Relaxed structures from a DFT study of atomic Cl adsorbed on Si(111), with one F on each top Si atom

They can include metastable forms and reference structures, such as a clean host or a free molecule. Learned potentials proposed many of the starting structures, and made any amorphous part.

A slab (ClF9H9Si54, net moment 1 μB), relaxed in r2SCAN+rVV10 with the first 27 atoms held:
73
Lattice="11.531 0 0 -5.7655 9.9862 0 0 0 27" pbc="T T F"
H 1.922 1.11 5
H 5.766 1.11 5
H 9.609 1.11 5
H 0 4.438 5
H 3.844 4.438 5
H 7.687 4.438 5
H -1.922 7.767 5
H 1.922 7.767 5
H 5.766 7.767 5
Si 1.922 1.11 6.495
Si 5.766 1.11 6.495
Si 9.609 1.11 6.495
Si 0 4.438 6.495
Si 3.844 4.438 6.495
Si 7.687 4.438 6.495
Si -1.922 7.767 6.495
Si 1.922 7.767 6.495
Si 5.766 7.767 6.495
Si 0 0 7.28
Si 3.844 0 7.28
Si 7.687 0 7.28
Si -1.922 3.329 7.28
Si 1.922 3.329 7.28
Si 5.766 3.329 7.28
Si -3.844 6.657 7.28
Si 0 6.657 7.28
Si 3.844 6.657 7.28
Si 3.848 0.015 9.635
Si 11.524 0.006 9.628
Si 1.92 3.327 9.641
Si 5.764 3.328 9.628
Si 9.611 3.319 9.628
Si -3.841 6.659 9.604
Si 0.016 6.652 9.636
Si 3.843 6.656 9.627
Si 1.919 9.984 9.629
Si 0 2.219 10.44
Si 7.685 2.216 10.416
Si -1.926 5.547 10.374
Si 5.769 5.549 10.393
Si -3.845 8.872 10.374
Si -0.003 8.873 10.418
Si 3.841 8.874 10.415
Si 3.845 2.237 10.453
Si 1.94 5.538 10.453
Si -1.974 5.543 12.707
Si 5.749 5.536 12.724
Si -3.872 8.831 12.707
Si 0.011 2.225 12.805
Si 3.849 2.191 12.822
Si 7.682 2.203 12.771
Si 1.906 5.565 12.822
Si -0.023 8.861 12.774
Si 3.83 8.88 12.771
Si 1.91 1.031 13.525
Si 9.612 1.111 13.536
Si 7.65 4.426 13.505
Si -0.071 4.467 13.525
Si -1.958 7.743 13.502
Si 5.738 7.738 13.505
Si 5.774 1.085 13.552
Si 1.91 7.784 13.552
Si 3.34 4.145 14.041
F 2.24 3.512 15.049
F 1.909 0.847 15.115
F 9.594 1.098 15.138
F 7.732 4.457 15.104
F -0.231 4.558 15.115
F -1.977 7.732 15.103
F 5.805 7.792 15.104
F 5.797 1.079 15.154
F 1.916 7.806 15.155
Cl 4.624 4.881 15.478

A slab (ClF9H9Si54, net moment 1 μB), relaxed in r2SCAN+rVV10 with the first 27 atoms held:
73
Lattice="11.531 0 0 -5.7655 9.9862 0 0 0 27" pbc="T T F"
H 1.922 1.11 5
H 5.766 1.11 5
H 9.609 1.11 5
H 0 4.438 5
H 3.844 4.438 5
H 7.687 4.438 5
H -1.922 7.767 5
H 1.922 7.767 5
H 5.766 7.767 5
Si 1.922 1.11 6.495
Si 5.766 1.11 6.495
Si 9.609 1.11 6.495
Si 0 4.438 6.495
Si 3.844 4.438 6.495
Si 7.687 4.438 6.495
Si -1.922 7.767 6.495
Si 1.922 7.767 6.495
Si 5.766 7.767 6.495
Si 0 0 7.28
Si 3.844 0 7.28
Si 7.687 0 7.28
Si -1.922 3.329 7.28
Si 1.922 3.329 7.28
Si 5.766 3.329 7.28
Si -3.844 6.657 7.28
Si 0 6.657 7.28
Si 3.844 6.657 7.28
Si 3.847 0.022 9.641
Si 11.522 0.006 9.628
Si 1.922 3.328 9.648
Si 5.759 3.318 9.627
Si 9.61 3.317 9.628
Si 0.021 6.648 9.641
Si -3.832 6.664 9.591
Si 3.832 6.656 9.627
Si 1.917 9.983 9.629
Si 5.775 5.552 10.336
Si 0 2.218 10.444
Si 7.683 2.215 10.417
Si -1.926 5.547 10.369
Si -3.846 8.872 10.368
Si -0.005 8.872 10.418
Si 3.839 8.873 10.416
Si 3.84 2.24 10.484
Si 1.939 5.532 10.483
Si 5.799 5.565 12.639
Si -1.978 5.542 12.699
Si -3.875 8.83 12.699
Si 0 2.219 12.812
Si 7.672 2.2 12.773
Si -0.027 8.859 12.774
Si 3.822 8.872 12.772
Si 3.829 2.21 12.873
Si 1.91 5.539 12.871
Si 1.892 1.019 13.535
Si 9.599 1.103 13.538
Si 7.641 4.428 13.489
Si -0.091 4.458 13.534
Si -1.962 7.742 13.498
Si 5.736 7.73 13.489
Si 5.764 1.083 13.563
Si 1.902 7.777 13.563
Si 3.44 4.204 14.08
F 4.664 4.908 14.866
F 1.838 0.757 15.116
F 9.584 1.092 15.141
F -0.343 4.543 15.115
F 7.647 4.48 15.088
F -1.98 7.731 15.099
F 5.782 7.707 15.088
F 5.812 1.065 15.165
F 1.911 7.826 15.165
Cl 2.382 3.594 15.738
